Relaxed crystal structures

CaBiCrO5 (Pbca), relaxed in r2SCAN:
{"group": "Pbca", "cell": {"a": 5.451, "b": 15.397, "c": 11.126}, "sites": [["Ca", "8c", 0.0073, 0.0538, 0.1416], ["Bi", "8c", 0.0474, 0.7342, 0.1523], ["Cr", "8c", 0.0147, 0.0967, 0.5952], ["O", "8c", 0.0463, 0.1971, 0.6659], ["O", "8c", 0.1347, 0.5292, 0.8143], ["O", "8c", 0.1613, 0.6206, 0.0297], ["O", "8c", 0.2045, 0.5693, 0.5466], ["O", "8c", 0.2393, 0.1546, 0.2674]]}

CaCrO4·H2O (Pbca), relaxed in r2SCAN:
{"group": "Pbca", "cell": {"a": 7.962, "b": 8.099, "c": 12.647}, "sites": [["Ca", "8c", 0.2356, 0.0946, 0.1691], ["Cr", "8c", 0.1281, 0.6182, 0.8757], ["O", "8c", 0.0041, 0.7249, 0.3998], ["O", "8c", 0.0262, 0.0296, 0.3133], ["O", "8c", 0.0896, 0.6548, 0.6096], ["O", "8c", 0.2076, 0.5522, 0.9855], ["O", "8c", 0.2193, 0.1731, 0.794], ["H", "8c", 0.0203, 0.1673, 0.8557], ["H", "8c", 0.0646, 0.6616, 0.5339]]}

CaCrO4·H2O (Pbca), relaxed in PBE0:
{"group": "Pbca", "cell": {"a": 7.961, "b": 8.215, "c": 12.692}, "sites": [["Ca", "8c", 0.2354, 0.0943, 0.1683], ["Cr", "8c", 0.1269, 0.6211, 0.8757], ["O", "8c", 0.0029, 0.7264, 0.3999], ["O", "8c", 0.0263, 0.024, 0.314], ["O", "8c", 0.0894, 0.655, 0.6094], ["O", "8c", 0.2058, 0.557, 0.9839], ["O", "8c", 0.222, 0.1776, 0.7957], ["H", "8c", 0.0203, 0.1672, 0.8564], ["H", "8c", 0.0652, 0.6636, 0.5343]]}

CaBiVO5 (Pbca), relaxed in r2SCAN:
{"group": "Pbca", "cell": {"a": 5.441, "b": 15.605, "c": 11.185}, "sites": [["Ca", "8c", 0.0059, 0.0527, 0.1408], ["Bi", "8c", 0.0439, 0.7326, 0.1526], ["V", "8c", 0.0126, 0.0978, 0.5964], ["O", "8c", 0.0545, 0.1944, 0.6737], ["O", "8c", 0.1246, 0.5237, 0.8172], ["O", "8c", 0.1706, 0.623, 0.0254], ["O", "8c", 0.2056, 0.5669, 0.5477], ["O", "8c", 0.2445, 0.1554, 0.2681]]}
